K2TeCl4I2 (I4/m)

This crystal was modelled from Cs2TeCl4I2 (I4/m; itself a constructed crystal) by replacing Cs by K.

The geometry is from PBEsol (VASP, 450 eV cutoff) under symmetry constraints. Values from the hybrid HSE06 (VASP) and the machine-learned potential PET-OMat-S follow a separate relaxation.

Computing times, on virtual CPUs of a shared Intel Xeon server
Method | k-points | One run
PBEsol (VASP) | 4×4×4 | 1.7 min on 1 CPU
r2SCAN (VASP) | 4×4×4 | 3.8 min on 1 CPU
sX-LDA (VASP) | 2×2×2 | 2.3 min on 8 CPUs
HSE06 (VASP) | 2×2×2 | 2.4 min on 4 CPUs
PET-OMat-S | n/a | under 1 s on 1 CPU
One run is the wall time to compute the 9-atom cell from scratch, at fixed geometry with those k-points, plus any analysis of its bands, orbitals and charges, which differs between methods. Semilocal runs correct the energies, forces and stresses of sX-LDA (VASP) and HSE06 (VASP) for a coarse k-mesh, and a single run's time leaves them out.

Spin-orbit coupling is left out of the properties listed below, though the crystal holds I and Te. The formation energy's elemental references include the I2 molecule. The HSE06 k-mesh is coarse, which can put its gap about 0.05 eV off.

The crystal is tetragonal (I4/m). Its primitive cell in fractional coordinates:
a, b, c = 7.526, 7.526, 7.526 Å; α, β, γ = 119.76°, 119.76°, 90.41°
Cl 0.3031 0.8522 0.1553
Cl 0.6969 0.1478 0.8447
Cl 0.1478 0.3031 0.4508
Cl 0.8522 0.6969 0.5492
Te 0 0 0
I 0.7242 0.7242 0
I 0.2758 0.2758 0
K 0.25 0.75 0.5
K 0.75 0.25 0.5

K has 4 Cl at 3.24 Å; Te has 4 Cl at 2.55 and 2 I at 2.93 Å.

Property | Method and value
Band gap (eV) | PBEsol gives 1.96, HSE06 gives 2.77
Formation energy (eV/atom) | PBEsol gives −1.182, HSE06 gives −1.150, PET-OMat-S gives −1.260
Volume per atom (Å³) | PBEsol gives 33.61, HSE06 gives 36.50, PET-OMat-S gives 37.81
Mean static permittivity | PBEsol gives 8.7
Bulk modulus (GPa) | PBEsol gives 9, PET-OMat-S gives 6
Harmonic-mean electron mass (m_e) | PBEsol gives 0.604, HSE06 gives 0.698

In PBEsol the gap is indirect; the valence edge is mainly Cl p and I p; the conduction edge is mainly Te p and I p.

At 0 K, PBEsol finds no imaginary vibration at the zone centre.